Relaxed structures from a DFT study of gaseous GaHMeCl; name: chlorohydrido(methyl)gallium

They can include metastable forms and fragments. An ion may have rearranged or come apart. Learned potentials proposed many of the starting structures.

The neutral form of GaHMeCl (1 C, 1 Cl, 1 Ga and 4 H atoms, singlet), relaxed in ωB97X-D3(BJ):
7
pbc="F F F"
Ga -0.459 0.259 -0.861
H -1.254 -0.436 -2.002
C 0.368 -0.463 0.75
H 1.414 -0.149 0.798
H -0.135 -0.052 1.63
H 0.318 -1.552 0.792
Cl -0.252 2.393 -1.107

The cation of GaHMeCl (1 C, 1 Cl, 1 Ga and 4 H atoms, charge +1, doublet), relaxed in ωB97X-D3(BJ):
7
pbc="F F F"
Ga -0.541 0.57 -0.98
H -1.169 -0.511 -1.858
C 0.413 -0.582 0.759
H 0.978 -1.295 0.16
H 0.952 0.213 1.265
H -0.523 -0.928 1.198
Cl -0.11 2.532 -0.546

The anion of GaHMeCl (1 C, 1 Cl, 1 Ga and 4 H atoms, charge -1, doublet), relaxed in ωB97X-D3(BJ):
7
pbc="F F F"
Ga -0.086 0.132 -1.174
H -1.549 -0.356 -1.672
C 0.403 -0.472 0.694
H 1.373 -0.065 0.994
H -0.352 -0.116 1.405
H 0.45 -1.565 0.755
Cl -0.238 2.441 -1.003
